Relaxed point defects in Sn2GeO6 (Pbcn)

Each is one defect in a periodic cell, named by the atoms that it adds and removes. Nearby atoms may have rearranged, and its site needn't be the most stable one. Unless it was free, the lattice is the bulk crystal's, which may come from another functional.

One O vacancy (Ge16O95Sn32, charge +2), loosely relaxed in r2SCAN:
143
Lattice="0 0 -10.171 9.1773 0 -5.0855 0 -16.8334 0" pbc="T T T"
Ge 8.914 -10.561 -14.124
Sn 9.175 -15.926 -13.992
Sn 6.889 -7.51 -13.981
Sn 9.174 -4.688 -13.98
Ge 6.89 -1.895 -13.987
O 5.793 -9.099 -13.153
O 5.873 -3.349 -13.155
O 5.709 -0.682 -13.176
O 5.626 -11.781 -13.145
O 5.821 -14.693 -12.994
O 5.643 -6.239 -13.035
O 8.146 -10.578 -12.438
O 7.934 -2.18 -12.416
O 8.061 -16.158 -12.255
O 7.905 -13.475 -12.289
O 8.07 -7.797 -12.264
O 8.172 -5.095 -12.261
Ge 4.64 -6.481 -11.467
Ge 6.887 -14.953 -11.43
Sn 4.573 -12.152 -11.423
Sn 2.257 -9.34 -11.414
Sn 6.88 -9.326 -11.416
Sn 2.304 -3.733 -11.444
Sn 6.917 -3.713 -11.449
Sn 4.593 -0.926 -11.441
O 1.12 -16.155 -10.637
O 5.707 -16.162 -10.629
O 1.248 -13.482 -10.618
O 5.845 -13.478 -10.618
O 5.766 -7.735 -10.625
O 1.061 -5.099 -10.584
O 5.671 -5.062 -10.618
O 0.95 -10.616 -10.477
O 5.581 -10.565 -10.465
O 1.166 -7.761 -10.544
O 1.267 -2.191 -10.479
O 5.864 -2.184 -10.473
O 3.319 -14.638 -9.871
O 7.917 -14.64 -9.873
O 8.177 -6.261 -9.854
O 3.623 -6.151 -9.904
O 8.137 -11.738 -9.754
O 3.527 -11.736 -9.719
O 8.002 -9.078 -9.701
O 3.341 -3.339 -9.74
O 7.928 -3.348 -9.725
O 3.467 -0.672 -9.715
O 8.063 -0.665 -9.719
O 3.246 -9.117 -9.578
Sn 4.578 -15.919 -8.906
Sn 2.277 -13.101 -8.909
Sn 6.867 -13.099 -8.915
Ge 4.569 -10.324 -8.882
Ge 9.176 -10.305 -8.909
Sn 6.891 -7.482 -8.888
Sn 2.422 -7.332 -8.93
Sn 4.64 -4.626 -8.906
Ge 2.298 -1.903 -8.908
Ge 6.897 -1.882 -8.902
O 0.997 -11.675 -8.12
O 5.599 -11.747 -8.059
O 5.73 -9.076 -8.101
O 1.274 -3.373 -8.074
O 5.871 -3.321 -8.053
O 1.128 -0.678 -8.094
O 5.711 -0.668 -8.094
O 1.241 -14.628 -7.94
O 5.835 -14.648 -7.946
O 1.018 -6.328 -7.945
O 5.611 -6.239 -7.944
O 3.499 -10.595 -7.308
O 8.14 -10.606 -7.34
O 3.332 -2.195 -7.334
O 7.931 -2.176 -7.33
O 3.46 -16.154 -7.174
O 8.056 -16.168 -7.178
O 3.302 -13.462 -7.194
O 7.89 -13.507 -7.218
O 3.408 -7.773 -7.168
O 8.011 -7.756 -7.154
O 3.537 -5.106 -7.23
O 8.147 -5.078 -7.179
Ge 6.865 -14.968 -6.379
Ge 2.29 -14.934 -6.369
Sn 0.001 -12.149 -6.366
Sn 6.86 -9.341 -6.393
Sn 2.301 -3.735 -6.36
Sn 6.907 -3.71 -6.352
Sn 0.013 -0.915 -6.36
Sn 4.589 -0.928 -6.369
Sn 4.585 -12.166 -6.344
Ge 0.017 -6.527 -6.336
Ge 4.614 -6.478 -6.349
Ge 9.168 -6.508 -6.331
Sn 2.47 -9.335 -6.153
O 5.696 -16.177 -5.552
O 1.12 -16.148 -5.553
O 5.77 -7.743 -5.555
O 1.267 -13.467 -5.54
O 5.813 -13.524 -5.537
O 1.223 -7.78 -5.545
O 1.06 -5.105 -5.517
O 5.622 -5.052 -5.543
O 5.597 -10.58 -5.397
O 1.026 -10.549 -5.44
O 1.262 -2.194 -5.394
O 5.857 -2.184 -5.389
O 3.326 -14.652 -4.788
O 7.889 -14.686 -4.796
O 8.022 -11.892 -4.759
O 3.572 -6.236 -4.777
O 8.138 -6.246 -4.769
O 3.331 -3.35 -4.655
O 3.536 -11.721 -4.644
O 7.992 -9.131 -4.634
O 7.927 -3.351 -4.641
O 3.459 -0.685 -4.639
O 8.064 -0.68 -4.63
O 3.502 -9.038 -4.494
Sn 4.568 -15.952 -3.822
Sn 0 -15.915 -3.817
Sn 6.813 -13.209 -3.81
Sn 2.306 -13.117 -3.826
Ge 4.628 -10.346 -3.761
Sn 0.005 -4.681 -3.81
Sn 4.606 -4.661 -3.823
Ge 2.293 -1.906 -3.817
Sn 2.316 -7.45 -3.748
O 1.047 -11.745 -3.027
O 1.185 -9.08 -3
O 1.271 -3.358 -2.983
O 1.125 -0.673 -3.012
O 1.251 -14.635 -2.846
O 1.029 -6.233 -2.813
O 3.558 -10.588 -2.195
O 3.332 -2.188 -2.246
O 3.461 -16.167 -2.083
O 3.319 -13.478 -2.102
O 3.573 -5.074 -2.12
O 3.411 -7.733 -2.009
Sn 0.001 -12.205 -1.358
Ge 2.297 -14.941 -1.276
Sn 0.013 -0.918 -1.276

One O vacancy (Ge16O95Sn32, charge +1, atomic moments summing to 0.7 μB), loosely relaxed in r2SCAN:
143
Lattice="0 0 -10.171 9.1773 0 -5.0855 0 -16.8334 0" pbc="T T T"
Ge 8.987 -10.5 -14.086
Sn 9.176 -15.922 -13.99
Sn 6.889 -7.502 -13.978
Ge 6.888 -1.899 -13.985
O 5.621 -11.771 -13.159
O 5.773 -9.095 -13.17
O 5.863 -3.346 -13.153
O 5.709 -0.68 -13.175
O 5.831 -14.683 -13.005
O 5.632 -6.238 -13.02
O 8.141 -10.586 -12.426
O 7.924 -2.18 -12.409
O 8.06 -16.159 -12.254
O 7.909 -13.479 -12.285
O 8.054 -7.783 -12.265
O 8.153 -5.084 -12.266
Ge 4.61 -6.494 -11.451
Ge 6.885 -14.946 -11.436
Sn 4.58 -12.149 -11.44
Sn 2.27 -9.338 -11.421
Sn 6.877 -9.324 -11.429
Sn 2.298 -3.731 -11.439
Sn 6.899 -3.72 -11.442
Sn 4.591 -0.923 -11.441
O 1.12 -16.159 -10.636
O 5.707 -16.163 -10.631
O 1.252 -13.489 -10.615
O 5.848 -13.486 -10.623
O 1.168 -7.761 -10.567
O 5.761 -7.737 -10.629
O 1.055 -5.09 -10.589
O 5.643 -5.063 -10.614
O 0.983 -10.618 -10.475
O 5.597 -10.578 -10.477
O 1.265 -2.186 -10.477
O 5.858 -2.182 -10.473
O 3.321 -14.649 -9.869
O 7.918 -14.65 -9.872
O 3.589 -6.204 -9.872
O 8.156 -6.241 -9.858
O 3.547 -11.762 -9.731
O 8.131 -11.752 -9.743
O 7.998 -9.081 -9.706
O 3.335 -3.342 -9.733
O 7.921 -3.347 -9.723
O 3.467 -0.675 -9.712
O 8.061 -0.67 -9.714
O 3.308 -9.133 -9.626
Sn 4.582 -15.921 -8.904
Sn 2.288 -13.104 -8.907
Sn 6.874 -13.11 -8.914
Ge 4.588 -10.337 -8.889
Ge 9.174 -10.309 -8.907
Sn 6.889 -7.486 -8.892
Sn 2.375 -7.427 -8.881
Sn -0.001 -4.687 -8.893
Sn 4.616 -4.654 -8.9
Ge 2.296 -1.903 -8.903
Ge 6.892 -1.891 -8.9
O 5.623 -11.762 -8.066
O 1.015 -11.708 -8.098
O 5.75 -9.084 -8.104
O 1.268 -3.358 -8.07
O 5.861 -3.328 -8.058
O 1.125 -0.675 -8.093
O 5.711 -0.67 -8.093
O 5.843 -14.655 -7.944
O 1.249 -14.638 -7.94
O 1.021 -6.28 -7.933
O 5.637 -6.219 -7.936
O 3.543 -10.611 -7.324
O 8.146 -10.602 -7.33
O 3.328 -2.185 -7.328
O 7.926 -2.176 -7.326
O 3.464 -16.159 -7.171
O 8.057 -16.167 -7.173
O 3.313 -13.479 -7.192
O 7.901 -13.506 -7.207
O 8.01 -7.75 -7.158
O 3.468 -7.73 -7.154
O 3.553 -5.076 -7.204
O 8.154 -5.07 -7.175
Ge 6.872 -14.956 -6.372
Ge 2.293 -14.935 -6.366
Sn 4.587 -12.158 -6.355
Sn 0.002 -12.146 -6.356
Sn 6.865 -9.335 -6.384
Sn 2.299 -3.728 -6.356
Sn 6.901 -3.714 -6.354
Sn 0.008 -0.916 -6.359
Sn 4.59 -0.924 -6.364
Sn 2.351 -9.313 -6.318
Ge 0.006 -6.511 -6.34
Ge 4.625 -6.476 -6.342
O 1.12 -16.154 -5.552
O 5.702 -16.172 -5.551
O 1.264 -13.481 -5.537
O 5.827 -13.513 -5.538
O 1.19 -7.739 -5.536
O 5.78 -7.737 -5.543
O 1.044 -5.076 -5.519
O 5.631 -5.05 -5.524
O 1.018 -10.573 -5.412
O 5.609 -10.588 -5.397
O 1.263 -2.185 -5.391
O 5.857 -2.181 -5.39
O 3.326 -14.657 -4.785
O 7.897 -14.675 -4.789
O 3.573 -6.232 -4.769
O 8.144 -6.242 -4.77
O 8.067 -11.856 -4.717
O 3.545 -11.749 -4.649
O 3.432 -9.078 -4.596
O 7.995 -9.12 -4.632
O 3.33 -3.345 -4.646
O 7.924 -3.348 -4.639
O 3.463 -0.682 -4.632
O 8.061 -0.678 -4.626
Sn 0.001 -15.918 -3.817
Sn 4.575 -15.942 -3.82
Sn 6.829 -13.178 -3.81
Sn 2.302 -13.115 -3.825
Ge 4.595 -10.328 -3.799
Sn 2.308 -7.479 -3.783
Sn 0.004 -4.684 -3.807
Sn 4.596 -4.67 -3.811
Ge 2.294 -1.906 -3.814
O 1.042 -11.757 -3.012
O 1.178 -9.086 -2.997
O 1.268 -3.351 -2.98
O 1.124 -0.674 -3.008
O 1.256 -14.644 -2.848
O 1.033 -6.238 -2.826
O 3.555 -10.588 -2.22
O 3.329 -2.185 -2.239
O 3.464 -16.166 -2.082
O 3.321 -13.485 -2.104
O 3.563 -5.072 -2.104
O 3.41 -7.74 -2.04
Ge 2.297 -14.939 -1.275
Sn 0.002 -12.19 -1.333
Ge 0 -6.514 -1.251
Sn 0.008 -0.917 -1.273

One Ge vacancy (Ge15O96Sn32, charge -4), loosely relaxed in r2SCAN:
143
Lattice="0 0 -10.171 9.1773 0 -5.0855 0 -16.8334 0" pbc="T T T"
Sn 9.176 -15.904 -13.987
Sn 6.922 -13.048 -13.975
O 5.719 -9.088 -13.164
O 5.845 -3.345 -13.159
O 5.705 -0.68 -13.184
O 5.853 -14.659 -13.019
O 5.622 -6.249 -13.026
O 7.912 -2.181 -12.403
O 8.045 -16.201 -12.256
O 7.97 -13.583 -12.301
O 7.831 -10.848 -12.306
O 8.139 -5.045 -12.274
O 7.985 -7.713 -12.234
Ge 6.894 -14.911 -11.457
Sn 9.161 -12.072 -11.519
Sn 6.917 -9.377 -11.465
Ge 2.283 -14.911 -11.431
Sn 4.587 -12.122 -11.443
Sn 2.258 -9.379 -11.42
Ge 4.588 -6.554 -11.443
Sn 6.882 -3.731 -11.442
Sn 4.589 -0.891 -11.444
O 1.192 -7.713 -10.651
O 1.132 -16.201 -10.632
O 5.708 -16.158 -10.632
O 1.208 -13.582 -10.588
O 5.88 -13.477 -10.628
O 1.344 -10.847 -10.579
O 5.772 -7.742 -10.639
O 5.614 -5.058 -10.626
O 1.038 -5.045 -10.611
O 5.606 -10.581 -10.452
O 1.265 -2.182 -10.484
O 5.849 -2.172 -10.49
O 3.324 -14.659 -9.868
O 7.898 -14.691 -9.858
O 3.554 -6.249 -9.86
O 8.132 -6.212 -9.876
O 3.679 -11.856 -9.666
O 8.178 -11.797 -9.712
O 3.457 -9.088 -9.722
O 8.009 -9.081 -9.709
O 3.332 -3.346 -9.728
O 7.913 -3.342 -9.726
O 3.472 -0.68 -9.703
O 8.06 -0.688 -9.706
Sn 4.577 -15.887 -8.892
Sn 9.176 -15.91 -8.901
Sn 6.915 -13.091 -8.893
Sn 2.254 -13.049 -8.912
Ge 4.601 -10.323 -8.887
Sn 2.28 -7.552 -8.873
Sn 6.883 -7.521 -8.912
Sn -0.001 -4.687 -8.899
Sn 4.588 -4.71 -8.911
Ge 2.295 -1.904 -8.9
Ge 6.875 -1.902 -8.903
O 5.781 -9.082 -8.076
O 1.261 -3.33 -8.071
O 5.843 -3.337 -8.081
O 1.115 -0.689 -8.098
O 5.702 -0.676 -8.103
O 1.3 -14.714 -7.955
O 5.686 -11.76 -8.024
O 1.233 -8.952 -7.983
O 5.872 -14.667 -7.948
O 1.183 -11.797 -7.932
O 1.051 -6.169 -7.921
O 5.654 -6.194 -7.947
O 3.615 -10.589 -7.317
O 8.168 -10.559 -7.337
O 3.326 -2.171 -7.317
O 7.907 -2.171 -7.321
O 3.465 -16.177 -7.16
O 8.056 -16.174 -7.167
O 3.373 -13.547 -7.209
O 7.949 -13.512 -7.189
O 3.461 -7.686 -7.152
O 8 -7.688 -7.202
O 3.573 -5.024 -7.184
O 8.161 -5.024 -7.181
Ge 2.283 -14.892 -6.364
Ge 6.893 -14.891 -6.353
Sn 4.588 -12.163 -6.358
Sn 2.285 -9.344 -6.39
Ge 0.008 -6.531 -6.369
Ge 4.59 -6.5 -6.359
Sn 2.297 -3.724 -6.354
Sn 6.88 -3.723 -6.361
Sn 0.003 -0.911 -6.36
Sn 4.589 -0.901 -6.358
Sn 9.175 -0.91 -6.356
Sn 6.893 -9.347 -6.326
Ge 9.168 -6.53 -6.345
O 5.713 -16.177 -5.556
O 5.718 -7.685 -5.564
O 1.121 -16.175 -5.548
O 1.229 -13.513 -5.527
O 5.803 -13.547 -5.506
O 1.177 -7.688 -5.512
O 1.016 -5.025 -5.534
O 5.605 -5.024 -5.532
O 1.009 -10.559 -5.38
O 5.558 -10.586 -5.398
O 1.27 -2.171 -5.395
O 5.851 -2.171 -5.4
O 3.304 -14.668 -4.768
O 7.878 -14.712 -4.762
O 7.984 -11.794 -4.791
O 3.524 -6.194 -4.77
O 8.125 -6.168 -4.794
O 3.49 -11.76 -4.691
O 7.943 -8.95 -4.731
O 3.395 -9.08 -4.639
O 3.335 -3.337 -4.635
O 7.917 -3.329 -4.645
O 3.475 -0.676 -4.613
O 8.061 -0.689 -4.618
Sn 4.601 -15.887 -3.824
Sn 2.262 -13.092 -3.823
Ge 0 -10.339 -3.816
Ge 4.574 -10.322 -3.827
Sn 2.294 -7.519 -3.803
Sn 6.896 -7.549 -3.839
Sn 0 -4.703 -3.815
Sn 4.59 -4.71 -3.806
Ge 2.302 -1.902 -3.813
Ge 6.882 -1.903 -3.816
O 5.496 -11.856 -3.049
O 1 -11.797 -3.006
O 1.169 -9.08 -3.008
O 1.264 -3.342 -2.99
O 1.117 -0.688 -3.011
O 1.279 -14.692 -2.858
O 1.045 -6.212 -2.838
O 3.57 -10.581 -2.264
O 3.327 -2.172 -2.226
O 3.469 -16.158 -2.085
O 3.298 -13.478 -2.089
O 3.404 -7.743 -2.074
O 3.563 -5.059 -2.09
Sn 2.296 -3.732 -1.274
Sn 0.018 -12.07 -1.196

One Ge vacancy (Ge15O96Sn32, charge -3, atomic moments summing to 0.8 μB), loosely relaxed in r2SCAN:
143
Lattice="0 0 -10.171 9.1773 0 -5.0855 0 -16.8334 0" pbc="T T T"
Sn 9.176 -15.905 -13.986
Sn 6.922 -13.05 -13.98
O 5.516 -11.838 -13.21
O 5.74 -9.088 -13.181
O 5.846 -3.348 -13.158
O 5.706 -0.678 -13.183
O 5.854 -14.652 -13.021
O 5.619 -6.243 -13.024
O 7.914 -2.185 -12.404
O 8.047 -16.193 -12.256
O 7.962 -13.563 -12.297
O 7.874 -10.807 -12.324
O 8.139 -5.056 -12.273
O 8.005 -7.729 -12.248
Ge 6.893 -14.911 -11.457
Sn 9.162 -12.078 -11.514
Sn 6.916 -9.373 -11.457
Ge 2.284 -14.911 -11.431
Sn 4.588 -12.129 -11.443
Ge 4.588 -6.543 -11.443
Sn 6.881 -3.729 -11.442
Sn 4.589 -0.89 -11.444
O 1.13 -16.193 -10.631
O 5.708 -16.154 -10.632
O 1.215 -13.564 -10.591
O 5.877 -13.473 -10.625
O 1.304 -10.809 -10.568
O 1.17 -7.731 -10.636
O 5.774 -7.742 -10.644
O 1.038 -5.057 -10.611
O 5.617 -5.062 -10.623
O 5.601 -10.577 -10.458
O 1.263 -2.185 -10.482
O 5.85 -2.173 -10.487
O 3.323 -14.652 -9.866
O 7.9 -14.683 -9.861
O 3.557 -6.244 -9.862
O 8.137 -6.222 -9.869
O 3.659 -11.838 -9.676
O 8.171 -11.785 -9.717
O 3.436 -9.089 -9.705
O 8.008 -9.076 -9.705
O 3.331 -3.348 -9.728
O 7.912 -3.346 -9.726
O 3.471 -0.678 -9.704
O 8.06 -0.686 -9.706
Sn 4.578 -15.887 -8.895
Sn 9.176 -15.907 -8.901
Sn 2.254 -13.052 -8.908
Sn 6.912 -13.092 -8.895
Ge 4.599 -10.329 -8.89
Sn 2.295 -7.527 -8.884
Sn 6.883 -7.52 -8.907
Sn 0 -4.691 -8.899
Sn 4.591 -4.702 -8.907
Ge 2.295 -1.902 -8.9
Ge 6.876 -1.899 -8.902
O 5.77 -9.08 -8.083
O 1.263 -3.341 -8.072
O 5.845 -3.341 -8.078
O 1.115 -0.688 -8.097
O 5.702 -0.675 -8.101
O 1.291 -14.701 -7.952
O 5.678 -11.755 -8.029
O 1.236 -8.993 -8.011
O 5.869 -14.66 -7.945
O 1.191 -11.781 -7.927
O 1.044 -6.2 -7.927
O 5.645 -6.208 -7.944
O 3.612 -10.585 -7.315
O 8.167 -10.556 -7.336
O 3.326 -2.175 -7.318
O 7.91 -2.175 -7.321
O 3.464 -16.172 -7.162
O 8.055 -16.171 -7.168
O 3.366 -13.539 -7.209
O 7.946 -13.505 -7.19
O 3.448 -7.703 -7.152
O 7.996 -7.706 -7.177
O 3.567 -5.041 -7.186
O 8.157 -5.039 -7.18
Ge 2.283 -14.896 -6.364
Ge 6.893 -14.895 -6.353
Sn 4.588 -12.169 -6.357
Sn 2.301 -9.356 -6.37
Ge 0.003 -6.522 -6.361
Ge 4.589 -6.507 -6.359
Ge 9.174 -6.523 -6.352
Sn 2.297 -3.724 -6.356
Sn 6.88 -3.724 -6.36
Sn 0.002 -0.909 -6.359
Sn 4.589 -0.9 -6.358
Sn 9.176 -0.909 -6.357
Sn 6.876 -9.359 -6.345
O 5.713 -16.172 -5.555
O 5.731 -7.703 -5.563
O 1.122 -16.171 -5.548
O 1.231 -13.504 -5.528
O 5.81 -13.539 -5.508
O 1.181 -7.705 -5.536
O 1.02 -5.039 -5.534
O 5.611 -5.04 -5.53
O 1.01 -10.556 -5.383
O 5.562 -10.584 -5.4
O 1.268 -2.175 -5.395
O 5.851 -2.175 -5.398
O 3.308 -14.661 -4.772
O 7.885 -14.7 -4.765
O 7.98 -11.778 -4.794
O 3.533 -6.208 -4.772
O 8.133 -6.201 -4.787
O 3.498 -11.755 -4.687
O 7.944 -8.997 -4.7
O 3.406 -9.079 -4.632
O 3.332 -3.341 -4.638
O 7.915 -3.342 -4.643
O 3.475 -0.674 -4.615
O 8.062 -0.689 -4.619
Sn 4.6 -15.887 -3.822
Sn 2.265 -13.094 -3.823
Ge 0 -10.334 -3.817
Ge 4.576 -10.329 -3.823
Sn 2.294 -7.519 -3.808
Sn 6.881 -7.526 -3.829
Sn 0 -4.696 -3.814
Sn 4.587 -4.702 -3.808
Ge 2.301 -1.898 -3.813
Ge 6.882 -1.902 -3.815
O 1.004 -11.787 -3.003
O 1.169 -9.077 -3.013
O 1.265 -3.346 -2.989
O 1.117 -0.686 -3.011
O 1.277 -14.683 -2.856
O 1.04 -6.222 -2.845
O 3.575 -10.577 -2.257
O 3.327 -2.173 -2.228
O 3.468 -16.154 -2.084
O 3.299 -13.474 -2.092
O 3.402 -7.742 -2.07
O 3.56 -5.063 -2.093
Sn 2.26 -9.373 -1.258
Sn 2.296 -3.73 -1.273
Sn 0.014 -12.078 -1.204

One Sn vacancy (Ge16O96Sn31, charge -4), loosely relaxed in r2SCAN:
143
Lattice="0 0 -10.171 9.1773 0 -5.0855 0 -16.8334 0" pbc="T T T"
Sn 6.946 -13.218 -14.002
Ge 6.879 -1.891 -13.98
O 5.636 -11.791 -13.167
O 5.762 -9.097 -13.173
O 5.656 -0.716 -13.18
O 5.837 -3.365 -13.127
O 5.814 -14.637 -12.992
O 5.611 -6.245 -13.032
O 8.164 -10.567 -12.398
O 7.93 -2.207 -12.419
O 8.137 -5.086 -12.263
O 7.914 -16.166 -12.211
O 7.845 -13.421 -12.206
O 7.996 -7.744 -12.245
Ge 6.897 -14.976 -11.427
Sn 4.589 -12.191 -11.443
Sn 6.883 -9.348 -11.438
Ge 4.59 -6.486 -11.444
Ge 9.176 -6.508 -11.442
Sn 6.904 -3.69 -11.429
Sn 4.589 -0.908 -11.443
O 1.266 -16.168 -10.674
O 1.332 -13.421 -10.681
O 5.672 -16.16 -10.593
O 5.829 -13.503 -10.581
O 1.182 -7.744 -10.641
O 5.761 -7.739 -10.643
O 1.041 -5.086 -10.622
O 5.632 -5.068 -10.612
O 1.015 -10.568 -10.49
O 5.609 -10.598 -10.49
O 1.248 -2.207 -10.467
O 5.868 -2.178 -10.462
O 3.365 -14.638 -9.894
O 8.149 -6.256 -9.857
O 3.567 -6.244 -9.855
O 7.924 -14.651 -9.833
O 3.34 -3.364 -9.758
O 3.541 -11.791 -9.718
O 8.138 -11.741 -9.744
O 3.415 -9.097 -9.713
O 8.002 -9.087 -9.705
O 7.921 -3.374 -9.707
O 3.522 -0.717 -9.705
O 8.082 -0.694 -9.745
Sn 4.571 -15.914 -8.883
Sn 2.23 -13.219 -8.886
Sn 6.882 -13.117 -8.91
Ge 4.572 -10.365 -8.91
Ge 0.001 -10.333 -8.902
Sn 2.302 -7.507 -8.902
Sn 6.872 -7.506 -8.903
Sn 0 -4.7 -8.899
Sn 4.589 -4.663 -8.892
Ge 2.299 -1.891 -8.905
Ge 6.944 -1.86 -8.882
O 1.046 -11.732 -8.081
O 5.641 -11.734 -8.071
O 1.179 -9.08 -8.091
O 5.754 -9.089 -8.103
O 1.304 -3.435 -8.094
O 5.887 -3.364 -8.085
O 1.241 -0.733 -8.116
O 5.722 -0.681 -8.08
O 5.858 -14.65 -7.92
O 1.021 -6.268 -7.942
O 5.615 -6.241 -7.945
O 1.25 -14.596 -7.83
O 3.566 -10.569 -7.314
O 8.154 -10.575 -7.315
O 3.406 -2.257 -7.342
O 7.939 -2.131 -7.281
O 3.491 -16.167 -7.158
O 8.044 -16.144 -7.181
O 3.376 -13.457 -7.198
O 7.905 -13.425 -7.224
O 3.415 -7.736 -7.159
O 8 -7.74 -7.168
O 3.547 -5.072 -7.179
O 8.142 -5.081 -7.183
Sn 0.009 -0.737 -6.587
Ge 2.268 -14.922 -6.389
Sn 0.012 -12.167 -6.376
Sn 4.588 -12.14 -6.357
Sn 2.298 -9.335 -6.351
Sn 6.88 -9.335 -6.365
Ge 4.589 -6.486 -6.359
Sn 2.273 -3.68 -6.35
Sn 6.904 -3.679 -6.366
Sn 4.589 -0.925 -6.358
Ge 6.908 -14.922 -6.327
Sn 9.167 -12.167 -6.34
Sn 9.17 -0.735 -6.128
O 5.687 -16.168 -5.556
O 5.763 -7.735 -5.556
O 1.133 -16.145 -5.533
O 5.8 -13.457 -5.517
O 1.272 -13.426 -5.492
O 1.178 -7.74 -5.546
O 1.036 -5.081 -5.53
O 5.631 -5.071 -5.537
O 1.023 -10.575 -5.401
O 5.611 -10.569 -5.401
O 5.773 -2.257 -5.373
O 1.24 -2.131 -5.432
O 7.927 -14.596 -4.886
O 3.319 -14.651 -4.796
O 8.157 -6.267 -4.773
O 3.563 -6.241 -4.771
O 3.535 -11.733 -4.643
O 8.132 -11.732 -4.636
O 3.423 -9.089 -4.612
O 8 -9.079 -4.625
O 3.29 -3.364 -4.63
O 7.873 -3.435 -4.621
O 3.457 -0.681 -4.635
O 7.938 -0.734 -4.598
Sn 0 -15.976 -3.813
Sn 4.608 -15.913 -3.832
Sn 2.296 -13.118 -3.805
Ge 4.605 -10.365 -3.804
Ge 0.001 -10.346 -3.816
Sn 2.307 -7.506 -3.811
Sn 6.877 -7.508 -3.813
Sn 0 -4.697 -3.814
Sn 4.589 -4.663 -3.823
Ge 2.235 -1.86 -3.831
O 1.04 -11.742 -2.972
O 1.177 -9.087 -3.01
O 1.257 -3.375 -3.007
O 1.097 -0.694 -2.97
O 1.254 -14.65 -2.882
O 1.029 -6.256 -2.857
O 3.311 -2.179 -2.251
O 3.569 -10.598 -2.224
O 3.507 -16.16 -2.123
O 3.349 -13.503 -2.133
O 3.418 -7.739 -2.072
O 3.546 -5.069 -2.104
Ge 2.28 -14.977 -1.289
Sn 2.296 -9.348 -1.277
Ge 0.002 -6.508 -1.271
Sn 2.275 -3.691 -1.285
